Relaxed structures from a DFT study of the reaction Si-CH3 + H2O → Si-OH + CH4 of one molecule with one Si-CH3 bond in organosilicate glass (SiCOH) with one methyl group to three Si (modelled as Si30C10O55H30)

They can include metastable forms, forms that only their symmetry keeps from distorting, and reference structures, such as a clean host or a free molecule. Many lattices were held, and may come from another functional. Learned potentials proposed many of the starting structures, and made any amorphous part.

A cell of the film with the gas or its products, at a minimum along the reaction's path (10 C, 32 H, 56 O and 30 Si atoms), relaxed in r2SCAN+rVV10:
128
Lattice="11.9381 -0.1924 -0.2767 -0.1928 12.2302 -0.2485 -0.2786 -0.251 11.684" pbc="T T T"
C 9.126 9.653 -0.255
O 3.036 9.155 -0.144
O 5.828 3.135 0.044
O 3.364 4.131 0.031
O 1.299 11.091 -0.038
O 0.778 4.538 0.051
O 2.396 6.588 0.142
Si 7.433 10.169 0.219
H 0.047 1.51 0.291
Si 4.262 2.81 0.303
H 9.758 9.62 0.635
O 7.757 4.799 0.727
Si 2.191 5.057 0.667
O 10.363 5.123 0.658
O 4.824 7.365 0.708
O 7.446 11.586 1.044
C 0.596 1.377 1.227
H 1.494 1.997 1.177
O 6.798 9.059 1.223
Si 0.869 11.868 1.312
H 9.386 2.237 1.52
H 11.709 7.644 1.505
Si 9.12 4.682 1.607
O 11.565 10.819 1.683
Si 5.765 7.988 1.841
O 4.122 2.458 1.903
H -0.016 1.753 2.054
H 1.416 8.368 2.182
C 9.374 3.008 2.299
O 2.059 11.827 2.444
O 6.452 1.397 2.482
C 2.18 4.98 2.505
O 6.579 6.792 2.527
Si 6.845 -0.153 2.604
C 0.395 8.275 2.568
O 5.281 11.235 2.579
H 10.318 2.936 2.846
O 8.979 5.763 2.824
H 2.044 3.95 2.85
H 3.124 5.352 2.919
H 1.368 5.587 2.916
Si 11.679 9.695 2.872
H 8.568 2.752 2.993
O 4.827 8.677 2.971
H 10.658 -0.119 3.056
Si 5.229 2.288 3.058
H 0.426 7.581 3.416
O 10.152 9.547 3.392
O 5.875 3.708 3.497
Si 7.756 6.504 3.581
Si 4.839 10.121 3.678
O 7.58 11.878 3.683
O 10.687 0.541 3.765
Si 2.079 11.371 4.008
H 9.773 0.584 4.077
O 8.283 7.875 4.23
O 3.382 10.439 4.261
O 0.734 10.518 4.296
O 4.585 1.613 4.381
Si 9.379 8.965 4.677
O 7.135 5.608 4.778
O 5.958 10.156 4.864
Si 6.261 4.272 4.964
H 10.195 5.204 5.139
Si 7.293 11.067 5.064
O 2.406 0.423 5.247
O 8.583 10.171 5.402
Si 3.706 1.267 5.7
O 7.182 3.153 5.741
O 10.463 8.33 5.669
O 4.874 4.585 5.754
C 10.143 5.513 6.189
O 0.703 7.094 6.387
O 7.238 -0.13 6.521
O 3.27 2.623 6.471
H 9.089 5.615 6.465
Si 11.048 7.077 6.499
O 4.611 0.358 6.692
Si 3.716 4.14 6.811
H 10.566 4.703 6.795
O 2.402 5.083 6.764
H 7.397 9.04 7.238
Si 1.872 6.508 7.343
Si 7.383 3.038 7.355
O 3.156 7.505 7.405
Si 6.023 0.366 7.481
O 6.363 1.891 7.907
O 8.86 2.723 7.939
O 6.975 4.505 7.895
O 10.954 7.501 8.074
O 5.581 6.664 8.204
H 8.474 10.047 8.214
O 4.371 4.291 8.297
C 7.613 9.376 8.255
H 2.209 9.701 8.287
Si 4.333 7.659 8.511
O 5.761 11.625 8.515
O 4.826 9.181 8.554
Si 5.72 5.126 8.692
O 1.212 6.395 8.837
H 7.905 8.484 8.819
H 1.191 11.055 8.775
Si 6.096 10.099 9.001
C 2.034 10.426 9.086
H 2.917 11.064 9.155
H 10.433 0.446 9.435
H 8.687 0.152 9.472
Si 9.127 2.532 9.56
Si -0.019 7.209 9.561
C 9.492 0.764 9.895
H 3.697 1.42 9.87
O 3.75 7.135 9.914
O 10.323 3.514 10.04
O 7.762 2.965 10.334
O 6.034 5.003 10.266
O 11.098 6.031 10.25
O 0.446 8.502 10.406
O 6.17 10.114 10.623
Si 1.57 9.658 10.691
H 9.321 10.084 10.716
C 3.497 1.156 10.915
H 9.536 0.558 10.969
H 2.44 0.893 10.997
Si 10.981 4.62 11.023
H 8.838 8.4 10.986
H 4.095 0.27 11.156
Si 6.71 3.847 11.189
Si 3.285 7.375 11.431

A cell of the film with the gas or its products, at a minimum along the reaction's path (10 C, 32 H, 56 O and 30 Si atoms), relaxed in r2SCAN+rVV10:
128
Lattice="11.9381 -0.1924 -0.2767 -0.1928 12.2302 -0.2485 -0.2786 -0.251 11.684" pbc="T T T"
Si 3.649 7.816 -0.11
H 8.66 6.894 -0.018
O 3.05 9.321 0.007
O 9.149 10.329 -0.049
O 1.315 11.26 0.006
H 11.882 1.426 0.053
O 5.868 3.082 0.073
O 3.463 4.263 0.15
O 0.878 4.697 0.159
Si 7.59 10.518 0.318
Si 4.288 2.885 0.383
O 2.571 6.734 0.404
H 9.851 10.544 0.588
O 5.04 7.686 0.683
O 10.397 5.085 0.765
Si 2.292 5.178 0.811
O 7.78 4.678 0.92
O 7.408 11.947 1.077
H 1.392 2.156 1.183
C 0.513 1.511 1.256
O 7.018 9.367 1.318
Si 0.837 12.017 1.347
H 11.729 7.762 1.632
O 11.543 10.92 1.683
H 11.842 1.694 1.806
Si 9.174 4.674 1.76
H 9.506 2.233 1.86
Si 5.956 8.273 1.857
O 4.159 2.551 1.989
H 1.436 8.517 2.256
O 6.741 7.048 2.526
O 2.018 12.037 2.489
C 9.509 3.063 2.576
C 2.226 5.024 2.645
Si 6.882 0.109 2.704
O 6.54 1.673 2.687
C 0.425 8.423 2.67
O 5.299 11.514 2.654
H 2.035 3.99 2.95
O 9.015 5.821 2.917
Si 11.688 9.852 2.924
O 4.962 8.921 2.964
H 10.483 3.087 3.076
H 3.171 5.341 3.101
H 1.427 5.652 3.052
Si 5.237 2.488 3.18
H 8.748 2.847 3.332
H 0.484 7.756 3.538
O 10.183 9.706 3.486
O 5.783 3.948 3.611
Si 7.828 6.651 3.64
Si 4.882 10.345 3.706
O 7.843 -0.215 3.97
Si 2.097 11.553 4.042
O 3.391 10.597 4.244
O 8.417 7.967 4.342
O 0.73 10.732 4.33
O 4.598 1.796 4.493
O 7.1 5.819 4.825
Si 9.44 9.121 4.785
O 5.97 10.368 4.92
Si 6.239 4.487 5.068
Si 7.335 11.241 5.109
H 10.232 5.44 5.202
O 2.438 0.577 5.317
O 8.598 10.317 5.465
Si 3.729 1.427 5.804
O 7.187 3.375 5.827
O 10.533 8.552 5.813
O 4.881 4.784 5.91
C 10.164 5.725 6.257
H 9.106 5.842 6.515
O 0.748 7.277 6.531
O 7.277 0.052 6.561
O 3.284 2.778 6.58
Si 11.088 7.267 6.626
O 4.638 0.511 6.785
H 10.559 4.896 6.855
O 2.41 5.229 6.909
Si 3.729 4.291 6.951
H 7.404 9.154 7.221
Si 7.414 3.207 7.436
Si 6.07 0.512 7.546
Si 1.911 6.666 7.483
O 3.218 7.64 7.528
O 6.412 2.038 7.975
O 8.907 2.906 7.99
O 6.991 4.643 8.039
H 8.511 10.227 8.097
O 10.973 7.628 8.216
C 7.681 9.526 8.21
O 4.382 4.406 8.44
O 5.607 6.77 8.421
H 2.234 9.747 8.387
O 5.825 11.75 8.564
Si 4.373 7.795 8.662
O 4.913 9.301 8.726
H 8.043 8.671 8.785
H 1.223 11.118 8.84
Si 5.736 5.219 8.869
O 1.241 6.54 8.97
Si 6.216 10.233 9.049
C 2.064 10.493 9.167
H 2.95 11.129 9.219
H 8.805 0.275 9.356
H 10.543 0.585 9.418
Si 9.21 2.653 9.6
Si 0.001 7.33 9.701
C 9.579 0.872 9.849
H 8.427 6.38 9.9
H 3.656 1.505 9.963
O 3.696 7.296 10.028
O 10.427 3.609 10.105
O 7.857 3.052 10.414
O 6.045 5.015 10.438
O 11.152 6.133 10.401
H 7.244 7.503 10.616
H 8.986 7.922 10.6
O 0.467 8.615 10.559
C 8.262 7.115 10.692
O 6.426 10.275 10.658
Si 1.592 9.78 10.795
H 9.573 0.595 10.908
C 3.413 1.266 11.005
H 2.338 1.086 11.065
Si 11.05 4.699 11.133
H 3.935 0.338 11.264
Si 6.758 3.835 11.305

A cell of the film after the reaction, with the volatile product taken out (9 C, 28 H, 56 O and 30 Si atoms), relaxed in r2SCAN+rVV10:
123
Lattice="11.9381 -0.1924 -0.2767 -0.1928 12.2302 -0.2485 -0.2786 -0.251 11.684" pbc="T T T"
Si 3.637 7.803 -0.151
O 3.068 9.319 -0.051
O 9.039 10.111 -0.141
O 1.332 11.259 -0.013
O 5.865 3.214 0.107
O 3.419 4.263 0.144
O 0.843 4.72 0.124
H -0.033 1.624 0.324
O 2.515 6.744 0.314
Si 7.527 10.416 0.337
Si 4.298 2.926 0.403
H 9.787 10.333 0.435
O 10.401 5.211 0.737
O 4.968 7.617 0.729
Si 2.254 5.202 0.776
O 7.798 4.826 0.865
O 7.48 11.833 1.137
C 0.535 1.505 1.25
H 1.42 2.143 1.181
O 6.961 9.272 1.34
Si 0.849 12.006 1.333
H 9.509 2.32 1.701
Si 9.181 4.765 1.715
H 11.653 7.736 1.719
O 11.555 10.904 1.66
Si 5.89 8.198 1.898
O 4.174 2.585 2.007
H -0.072 1.881 2.078
H 1.371 8.481 2.306
C 9.499 3.114 2.456
O 2.03 12.024 2.476
O 6.537 1.606 2.634
C 2.196 5.088 2.613
O 6.668 6.972 2.574
Si 6.899 0.047 2.722
C 0.364 8.415 2.733
O 5.316 11.447 2.655
H 2.026 4.055 2.936
O 9.028 5.86 2.917
Si 11.659 9.875 2.934
H 10.466 3.112 2.971
H 1.39 5.71 3.014
O 4.92 8.871 3.012
H 3.138 5.428 3.058
Si 5.276 2.461 3.173
H 8.727 2.861 3.189
O 10.143 9.784 3.49
O 5.869 3.903 3.604
Si 7.816 6.644 3.65
H 0.424 7.777 3.622
Si 4.869 10.309 3.729
O 7.63 12.004 3.777
Si 2.094 11.558 4.034
O 8.373 8 4.3
O 3.378 10.592 4.253
O 0.713 10.763 4.326
O 4.647 1.77 4.495
Si 9.414 9.13 4.768
O 7.158 5.784 4.855
O 5.948 10.344 4.95
Si 6.287 4.452 5.068
H 10.255 5.391 5.199
Si 7.312 11.215 5.155
O 2.453 0.591 5.296
O 8.57 10.282 5.521
O 10.536 8.516 5.734
Si 3.751 1.421 5.798
O 7.212 3.327 5.832
O 4.912 4.761 5.879
C 10.197 5.697 6.248
H 9.141 5.804 6.517
O 0.767 7.267 6.48
O 7.264 0.023 6.609
O 3.309 2.779 6.562
Si 11.106 7.257 6.574
O 4.631 0.501 6.804
Si 3.756 4.292 6.927
H 10.611 4.886 6.859
O 2.44 5.234 6.881
Si 7.42 3.183 7.443
Si 1.924 6.669 7.447
H 7.55 9.101 7.416
O 3.221 7.653 7.502
Si 6.056 0.505 7.58
O 6.398 2.035 7.992
O 8.903 2.866 8.012
O 7.015 4.64 8.009
O 10.997 7.666 8.151
O 5.631 6.792 8.337
H 8.562 10.222 8.343
O 4.411 4.425 8.416
C 7.729 9.518 8.41
H 2.262 9.791 8.353
Si 4.391 7.802 8.62
O 5.82 11.755 8.61
O 4.915 9.313 8.68
Si 5.765 5.252 8.818
H 1.23 11.144 8.81
O 1.246 6.553 8.931
H 8.05 8.696 9.059
Si 6.191 10.237 9.107
C 2.076 10.527 9.138
H 2.955 11.173 9.204
H 8.764 0.278 9.463
H 10.505 0.573 9.515
Si 9.185 2.657 9.63
Si 0.003 7.357 9.647
C 9.544 0.883 9.937
H 3.73 1.509 9.989
O 3.758 7.283 10.003
O 10.39 3.632 10.115
O 11.117 6.166 10.323
O 7.826 3.081 10.42
O 6.089 5.111 10.39
O 0.476 8.635 10.51
O 6.282 10.262 10.731
Si 1.605 9.793 10.757
H 9.535 0.643 11.005
C 3.497 1.27 11.033
H 2.431 1.042 11.095
Si 11.027 4.753 11.097
H 4.06 0.369 11.302
Si 6.76 3.932 11.289

A cell of the film after the reaction, with the volatile product taken out (9 C, 28 H, 56 O and 30 Si atoms), relaxed in r2SCAN+rVV10:
123
Lattice="11.9381 -0.1924 -0.2767 -0.1928 12.2302 -0.2485 -0.2786 -0.251 11.684" pbc="T T T"
Si 3.635 7.806 -0.148
O 9.05 10.119 -0.134
O 3.06 9.32 -0.044
O 1.325 11.264 -0.014
H 11.838 1.42 0.089
O 5.861 3.202 0.099
O 3.415 4.26 0.145
O 0.839 4.722 0.134
O 2.518 6.743 0.32
Si 7.534 10.42 0.332
Si 4.294 2.921 0.399
H 9.795 10.34 0.446
O 10.389 5.21 0.737
O 4.969 7.624 0.726
Si 2.253 5.201 0.781
O 7.788 4.817 0.874
H 1.398 2.141 1.132
O 7.476 11.839 1.128
C 0.519 1.504 1.259
O 6.964 9.277 1.334
Si 0.843 12.006 1.335
H 9.511 2.32 1.719
Si 9.174 4.765 1.72
H 11.664 7.732 1.719
O 11.552 10.901 1.662
Si 5.892 8.207 1.895
O 4.175 2.58 2.004
H -0.04 1.889 2.116
H 1.38 8.493 2.289
C 9.498 3.119 2.469
O 2.026 12.025 2.475
O 6.539 1.612 2.635
C 2.2 5.083 2.618
O 6.668 6.982 2.575
Si 6.901 0.052 2.717
C 0.377 8.416 2.727
O 5.318 11.456 2.654
H 2.034 4.051 2.941
O 9.022 5.865 2.919
Si 11.663 9.87 2.935
H 10.464 3.123 2.985
H 1.395 5.704 3.022
O 4.921 8.881 3.007
H 3.144 5.426 3.058
Si 5.274 2.462 3.172
H 8.726 2.868 3.203
O 10.147 9.77 3.49
O 5.862 3.906 3.604
H 0.453 7.779 3.615
Si 7.812 6.649 3.654
Si 4.872 10.317 3.727
O 7.637 12.005 3.768
Si 2.094 11.559 4.034
O 8.369 8.002 4.31
O 3.381 10.597 4.252
O 0.715 10.761 4.327
O 4.645 1.773 4.496
Si 9.415 9.129 4.772
O 7.149 5.788 4.856
O 5.953 10.35 4.946
Si 6.282 4.453 5.069
Si 7.319 11.221 5.149
H 10.25 5.391 5.199
O 2.452 0.591 5.298
O 8.576 10.291 5.517
O 10.535 8.516 5.742
Si 3.751 1.42 5.8
O 7.212 3.332 5.832
O 4.908 4.758 5.883
C 10.193 5.696 6.249
H 9.137 5.803 6.519
O 0.763 7.264 6.484
O 7.268 0.032 6.6
O 3.309 2.774 6.573
Si 11.103 7.254 6.578
O 4.634 0.499 6.803
Si 3.754 4.289 6.933
H 10.607 4.884 6.858
O 2.437 5.231 6.886
Si 7.42 3.186 7.444
H 7.537 9.089 7.397
Si 1.922 6.667 7.45
O 3.219 7.651 7.503
Si 6.061 0.506 7.575
O 6.4 2.036 7.992
O 8.903 2.871 8.013
O 7.013 4.642 8.012
O 10.992 7.66 8.156
O 5.627 6.792 8.345
H 8.561 10.208 8.316
O 4.409 4.424 8.421
C 7.725 9.507 8.389
H 2.263 9.787 8.358
Si 4.388 7.803 8.622
O 5.829 11.754 8.603
O 4.913 9.315 8.678
Si 5.763 5.252 8.824
H 1.226 11.139 8.809
O 1.244 6.553 8.935
H 8.047 8.685 9.037
Si 6.196 10.234 9.097
C 2.073 10.525 9.141
H 2.949 11.174 9.208
H 8.769 0.28 9.443
H 10.509 0.577 9.527
Si 9.185 2.659 9.63
Si 0 7.355 9.652
C 9.54 0.883 9.934
H 3.717 1.513 9.98
O 3.75 7.291 10.004
O 10.392 3.63 10.117
O 11.115 6.165 10.329
O 7.827 3.084 10.422
O 6.084 5.108 10.396
O 0.472 8.635 10.513
O 6.298 10.258 10.72
Si 1.599 9.794 10.76
H 9.512 0.637 10.999
C 3.487 1.271 11.024
H 2.422 1.041 11.088
Si 11.024 4.752 11.102
H 4.052 0.37 11.29
Si 6.756 3.927 11.292

A cell of the film after the gas was taken out (10 C, 30 H, 55 O and 30 Si atoms), relaxed in r2SCAN+rVV10:
125
Lattice="11.9381 -0.1924 -0.2767 -0.1928 12.2302 -0.2485 -0.2786 -0.251 11.684" pbc="T T T"
Si 3.564 7.628 -0.206
C 9.128 9.682 -0.233
O 3.019 9.15 -0.089
O 5.808 3.076 0.022
O 1.292 11.096 -0.015
O 3.355 4.104 0.075
O 0.772 4.535 0.115
O 2.408 6.574 0.182
Si 7.431 10.186 0.238
H 0.103 1.518 0.254
Si 4.248 2.777 0.335
Si 2.196 5.046 0.712
O 10.326 5.069 0.684
O 4.83 7.373 0.748
H 9.768 9.692 0.651
O 7.731 4.678 0.823
O 7.424 11.612 1.045
C 0.592 1.388 1.222
H 1.484 2.02 1.232
O 6.805 9.076 1.249
Si 0.857 11.879 1.331
H 11.695 7.668 1.587
H 11.859 1.571 1.723
H 9.457 2.176 1.658
Si 9.116 4.62 1.671
O 11.558 10.845 1.707
O 4.143 2.447 1.942
Si 5.778 8.004 1.871
H 1.402 8.41 2.233
C 9.444 2.971 2.412
O 6.487 1.415 2.541
O 6.601 6.807 2.545
O 2.054 11.859 2.461
Si 6.861 -0.145 2.633
C 2.201 4.984 2.551
C 0.387 8.318 2.635
O 5.28 11.261 2.607
H 10.411 2.974 2.926
H 2.052 3.96 2.91
O 8.973 5.722 2.868
Si 11.661 9.748 2.909
H 3.157 5.342 2.951
H 1.406 5.612 2.965
O 4.844 8.694 3.004
Si 5.251 2.296 3.1
H 8.675 2.713 3.146
O 5.871 3.728 3.537
H 0.433 7.639 3.495
O 10.147 9.593 3.454
Si 7.763 6.501 3.61
Si 4.842 10.142 3.704
O 7.605 11.84 3.689
Si 2.084 11.4 4.022
O 8.316 7.865 4.25
O 3.373 10.45 4.269
O 0.714 10.592 4.329
O 4.607 1.628 4.427
Si 9.384 8.971 4.723
O 7.119 5.633 4.816
O 5.949 10.179 4.9
Si 6.257 4.29 5.006
Si 7.302 11.073 5.082
H 10.188 5.219 5.167
O 2.417 0.45 5.265
O 8.566 10.154 5.459
Si 3.723 1.276 5.738
O 10.472 8.336 5.714
O 7.187 3.176 5.777
O 4.874 4.595 5.807
C 10.136 5.518 6.219
O 0.704 7.086 6.44
O 7.247 -0.108 6.529
O 3.285 2.623 6.522
H 9.081 5.624 6.493
Si 11.047 7.077 6.543
O 4.615 0.352 6.726
H 10.553 4.703 6.822
O 2.397 5.068 6.826
Si 3.725 4.14 6.869
H 7.41 9.014 7.272
Si 7.388 3.04 7.388
Si 1.872 6.497 7.398
O 3.164 7.484 7.449
Si 6.036 0.365 7.5
O 6.365 1.893 7.932
O 6.985 4.501 7.948
O 8.866 2.714 7.965
O 10.946 7.486 8.122
O 5.593 6.659 8.273
C 7.62 9.352 8.289
H 2.204 9.661 8.328
H 8.486 10.017 8.251
O 4.383 4.292 8.354
O 5.785 11.617 8.529
Si 4.339 7.655 8.553
O 4.829 9.179 8.569
Si 5.736 5.12 8.755
H 1.182 11.018 8.8
O 1.209 6.39 8.891
H 7.9 8.462 8.862
Si 6.104 10.09 9.02
C 2.027 10.394 9.119
H 2.908 11.036 9.182
H 8.692 0.138 9.505
H 10.44 0.421 9.452
Si 9.142 2.516 9.584
Si -0.028 7.197 9.613
C 9.504 0.746 9.917
H 3.676 1.359 9.924
O 3.747 7.149 9.958
O 10.345 3.493 10.061
O 6.061 4.985 10.329
O 11.091 6.017 10.304
O 7.783 2.945 10.37
O 0.431 8.492 10.458
O 6.165 10.107 10.641
Si 1.559 9.647 10.733
H 9.305 10.098 10.713
H 9.556 0.544 10.992
H 2.389 0.88 11.037
C 3.452 1.116 10.969
H 8.853 8.416 11.038
Si 10.975 4.599 11.064
H 4.026 0.22 11.232
Si 6.711 3.795 11.231

A cell of the film with the gas or its products, at a minimum along the reaction's path (10 C, 32 H, 56 O and 30 Si atoms), relaxed in r2SCAN+rVV10:
128
Lattice="11.9512 -0.0943 0.067 -0.0942 12.1278 0.0674 0.0664 0.0679 11.9111" pbc="T T T"
Si 2.773 2.354 0.164
O 2.601 5.859 0.196
Si 9.617 11.789 0.25
O 3.006 10.633 0.363
C 7.903 11.185 0.486
O 8.821 3.563 0.603
Si 8.391 5.132 0.711
O 3.459 1.055 0.842
H 7.911 10.148 0.841
O 9.732 6.057 0.891
O 1.796 3.009 1.248
O 0.331 6.868 1.247
H 7.36 11.796 1.213
O 11.547 4.293 1.498
Si 2.732 11.78 1.474
O 10.493 11.546 1.615
O 1.127 12.013 1.595
Si 11.057 5.804 1.766
H 6.316 4.834 1.979
Si 0.473 3.239 2.113
C 7.257 5.372 2.138
O 11.545 1.805 2.171
Si 11.781 0.216 2.277
H 7.024 6.434 2.259
H 4.362 2.348 2.845
H 4.457 10.948 3.034
H 5.32 0.889 3.138
H 7.704 5.01 3.071
H 9.736 8.59 3.069
C 3.39 11.184 3.079
H 6.071 2.48 3.26
O 10.682 5.981 3.326
H 2.856 10.254 3.31
H 11.473 8.513 3.392
H 8.635 10.965 3.367
C 5.153 1.914 3.463
H 10.622 10.042 3.546
O 0.92 3.653 3.604
C 10.533 8.973 3.714
H 8.106 0.382 3.899
H 5.293 6.471 3.889
H 3.213 11.881 3.902
O 11.721 12.011 3.924
H 7.037 11.045 4.127
C 8.062 11.433 4.169
O 2.707 5.167 4.784
Si 10.579 5.689 4.913
Si 1.294 4.406 4.978
C 5.19 6.526 4.976
O 10.818 2.037 5.125
O 9.644 4.395 5.214
H 4.75 7.496 5.226
Si 11.438 0.543 5.283
Si 4.81 2.116 5.258
O 0.13 5.456 5.375
H 6.192 6.482 5.415
O 4.87 3.732 5.474
Si 10.212 8.604 5.483
Si 4.13 5.164 5.585
O 9.952 6.989 5.646
O 3.342 1.536 5.727
Si 8.761 11.104 5.847
O 8.342 2.217 5.959
Si 9.77 2.957 5.959
O 0.848 0.728 6.087
O 5.923 1.279 6.082
O 8.945 9.485 6.068
O 10.256 11.731 6.058
O 1.445 3.32 6.17
H 4.302 9.589 6.207
O 11.538 8.977 6.351
Si 1.96 1.822 6.504
Si 7.343 1.276 6.843
O 7.8 11.86 6.934
O 3.779 5.338 7.173
C 4.454 9.902 7.244
H 4.351 10.993 7.274
O 10.308 3.133 7.469
H 5.481 9.655 7.531
Si 0.111 9.204 7.794
O 1.725 9.296 7.768
H 4.568 3.735 8.031
O 2.143 1.72 8.128
O 4.686 2.776 8.113
O 1.375 6.064 8.082
H 5.922 6.423 8.071
O 7.282 1.88 8.319
H 7.672 6.307 8.336
H 3.819 2.43 8.381
Si 2.961 6.028 8.372
Si 3.23 9.121 8.362
O 3.512 7.527 8.589
O 11.431 10.412 8.576
O 11.574 7.838 8.739
O 10.857 5.321 8.833
C 6.712 6.532 8.816
Si 10.765 3.707 8.902
Si 0.11 6.446 9.035
H 6.74 7.58 9.132
O 0.299 3.267 9.21
Si 1.142 1.912 9.411
O 0.111 0.69 9.502
H 5.636 0.03 9.635
Si 6.487 2.262 9.698
O 3.215 5.092 9.664
H 4.23 1.057 9.848
O 6.305 3.889 9.81
O 3.311 9.8 9.838
O 9.727 3.285 10.037
Si 11.665 11.174 9.975
C 5.271 0.936 10.139
Si 6.503 5.431 10.27
O 0.569 6.399 10.586
O 2.051 1.985 10.732
O 0.969 10.633 10.69
O 7.604 1.981 10.882
O 10.364 11.061 10.913
Si 2.325 9.881 11.114
H 5.313 0.735 11.21
Si 3.747 5.119 11.198
O 7.799 5.646 11.216
O 5.198 5.818 11.208
Si 9.033 2.563 11.306
H 7.421 11.287 11.452
O 1.959 8.405 11.645
O 3.905 3.583 11.709
O 9.928 1.318 11.795
Si 1.398 6.92 11.875

A cell of the film with the gas or its products, at a minimum along the reaction's path (10 C, 32 H, 56 O and 30 Si atoms), relaxed in r2SCAN+rVV10:
128
Lattice="11.9512 -0.0943 0.067 -0.0942 12.1278 0.0674 0.0664 0.0679 11.9111" pbc="T T T"
Si 2.847 2.476 0.13
O 2.6 5.949 0.123
O 9.077 1.206 0.245
O 2.936 10.81 0.341
Si 9.508 11.8 0.338
O 8.633 3.762 0.516
Si 8.32 5.362 0.518
C 8.177 10.565 0.609
O 9.727 6.177 0.739
O 3.539 1.194 0.823
H 8.606 9.645 1.02
O 1.796 3.105 1.175
O 0.328 6.913 1.297
H 7.412 10.928 1.3
O 11.496 4.364 1.37
O 10.602 11.658 1.546
Si 2.817 11.938 1.492
O 1.33 0.05 1.713
H 6.21 5.207 1.738
Si 10.999 5.866 1.684
C 7.152 5.746 1.883
H 6.927 6.817 1.928
Si 0.46 3.351 2.012
O 11.531 1.916 2.092
Si 11.815 0.347 2.296
H 7.579 5.445 2.846
H 4.347 2.943 2.937
H 4.744 11.236 2.852
H 5.256 1.43 3.007
H 9.789 8.721 2.984
C 3.665 11.336 3.004
O 10.526 5.99 3.227
H 3.269 10.341 3.239
H 8.728 11.167 3.303
H 6.057 2.955 3.392
H 11.497 8.566 3.413
C 5.118 2.396 3.492
O 0.867 3.797 3.506
H 10.71 10.137 3.511
C 10.562 9.073 3.675
H 8.26 0.617 3.812
O 11.729 0.048 3.882
H 5.518 6.114 3.912
H 3.485 11.979 3.87
H 7.093 11.338 3.955
C 8.133 11.666 4.07
O 2.693 5.232 4.727
Si 10.501 5.785 4.834
H 4.815 7.461 4.808
Si 1.242 4.536 4.888
C 5.24 6.458 4.912
O 10.745 2.156 5.189
O 0.086 5.616 5.248
Si 11.378 0.667 5.331
Si 4.709 2.308 5.279
O 9.598 4.506 5.254
Si 10.107 8.71 5.416
H 6.154 6.53 5.51
O 9.844 7.092 5.53
O 3.243 1.644 5.597
Si 4.038 5.301 5.661
Si 8.71 11.245 5.772
O 8.24 2.351 5.927
O 4.687 3.824 5.87
O 8.818 9.611 5.919
Si 9.683 3.074 6.004
O 0.783 0.866 6.146
O 5.789 1.418 6.097
O 1.35 3.449 6.085
O 10.206 11.831 6.1
H 4.108 9.041 6.34
O 11.341 9.07 6.401
Si 1.917 1.979 6.46
Si 7.248 1.385 6.788
O 7.702 11.976 6.837
H 4.027 10.682 6.994
O 3.582 5.779 7.133
C 4.202 9.632 7.256
O 10.147 3.225 7.543
H 5.228 9.542 7.621
O 1.48 9.174 7.832
Si 11.821 9.044 7.929
O 2.261 1.973 8.055
H 5.753 7.069 8.069
O 1.16 5.962 8.184
H 7.522 6.982 8.19
O 7.186 1.973 8.276
Si 2.752 6.055 8.464
Si 2.962 9.078 8.484
O 11.267 7.703 8.66
C 6.596 7.098 8.764
O 11.253 10.312 8.751
H 4.197 2.297 8.914
Si 10.639 3.581 9.04
O 3.161 7.534 8.986
O 0.182 3.114 9.223
O 10.718 5.192 9.207
Si 11.874 6.317 9.211
H 6.619 8.085 9.237
H 5.31 11.574 9.163
O 6.404 4.323 9.264
O 0.502 0.527 9.351
Si 1.268 1.934 9.357
H 7.036 11.228 9.448
Si 6.378 2.71 9.473
O 4.88 2.123 9.577
O 3.134 4.997 9.628
O 3 9.978 9.833
C 6.039 11.224 9.893
Si 6.483 5.771 10.022
Si 11.634 11.229 10.02
O 9.632 2.937 10.114
H 5.771 10.214 10.211
O 0.508 6.632 10.634
O 2.134 2.105 10.693
O 7.16 2.367 10.849
O 10.292 11.594 10.818
H 6.011 11.891 10.757
O 7.796 5.843 10.977
O 5.174 5.936 11.009
O 0.68 10.551 10.963
Si 3.741 5.2 11.127
Si 2.171 9.984 11.219
Si 8.674 2.599 11.382
H 7.755 10.383 11.577
O 3.975 3.734 11.773
O 2.009 8.508 11.834
Si 1.399 7.03 11.922
